Relaxed structures: C2/m TaAs2(20-1) on I4/mmm In(110)

2 cells of TaAs2(20-1) on 4 of In(110), with [010] along [1-11]; the film is strained by −1.9% and −2.8% in the plane and +1.2% along its normal. The learned potential PET-MAD placed the film on the substrate, for up to three pairs of terminations. DFT then relaxed up to 6 Å on each side of the interface, with the rest of the substrate held and the rest of the film rigid, and the same atoms of each slab alone.

The interface (24 As, 20 In and 12 Ta atoms), relaxed in r2SCAN+rVV10:
56
Lattice="3.3226 0 0 -0.1242 13.2896 0 0 0 38.4" pbc="T T F"
In 0.001 -0.001 7.411
In -0.03 3.321 7.411
In -0.061 6.643 7.411
In -0.092 9.966 7.411
In 1.647 1.656 9.747
In 1.616 4.978 9.747
In 1.585 8.301 9.747
In 1.554 11.623 9.747
In 0 0 12.081
In -0.031 3.322 12.081
In -0.062 6.645 12.081
In -0.093 9.967 12.081
In 1.521 8.313 14.339
In 1.692 1.649 14.35
In 1.977 4.979 14.424
In 1.28 11.626 14.403
In 0.181 3.229 16.586
In 3.105 9.873 16.577
In 0.657 6.516 16.686
In 2.617 13.161 16.672
As 0.883 1.726 18.83
As 2.493 8.365 18.831
As 2.508 4.563 18.896
As 0.789 11.209 18.889
Ta 0.846 6.457 19.66
Ta 2.432 13.104 19.653
Ta 2.544 2.566 20.767
Ta 0.819 9.212 20.764
As 0.871 4.482 21.355
As 2.472 11.129 21.351
As 0.892 0.616 21.595
As 2.5 7.263 21.597
As 2.551 2.309 23.484
As 0.827 8.954 23.483
As 0.856 5.102 23.696
As 2.455 11.747 23.696
Ta 0.904 0.374 24.32
Ta 2.504 7.018 24.32
Ta 0.88 3.122 25.438
Ta 2.479 9.767 25.438
As 2.53 5.035 26.062
As 0.807 11.68 26.062
As 2.558 1.201 26.287
As 0.835 7.846 26.287
As 0.885 2.871 28.135
As 2.484 9.516 28.135
As 2.508 5.67 28.375
As 0.785 12.314 28.375
Ta 2.563 0.934 29.009
Ta 0.84 7.579 29.009
Ta 2.534 3.693 30.071
Ta 0.811 10.338 30.071
As 0.873 5.567 30.795
As 2.472 12.212 30.795
As 0.891 1.812 31
As 2.491 8.457 31

The strained slab of C2/m TaAs2(20-1) alone (24 As and 12 Ta atoms), relaxed in r2SCAN+rVV10:
36
Lattice="3.3226 0 0 -0.1242 13.2896 0 0 0 25.6" pbc="T T F"
As 0.891 1.766 6.69
As 2.51 4.587 6.741
As 2.49 8.411 6.69
As 0.787 11.232 6.741
Ta 0.842 6.474 7.571
Ta 2.441 13.119 7.571
Ta 2.546 2.578 8.674
Ta 0.822 9.223 8.674
As 0.873 4.505 9.252
As 2.472 11.15 9.252
As 0.897 0.643 9.512
As 2.496 7.287 9.512
As 2.554 2.313 11.392
As 0.831 8.957 11.392
As 0.859 5.109 11.614
As 2.458 11.754 11.614
Ta 0.908 0.381 12.239
Ta 2.507 7.025 12.239
Ta 0.883 3.129 13.356
Ta 2.482 9.774 13.356
As 2.533 5.042 13.98
As 0.81 11.687 13.98
As 2.561 1.208 14.205
As 0.838 7.853 14.205
As 0.888 2.878 16.053
As 2.487 9.523 16.053
As 2.511 5.676 16.293
As 0.788 12.321 16.293
Ta 2.566 0.941 16.927
Ta 0.843 7.586 16.927
Ta 2.537 3.7 17.989
Ta 0.814 10.345 17.989
As 0.876 5.574 18.713
As 2.475 12.219 18.713
As 0.895 1.819 18.918
As 2.494 8.463 18.918
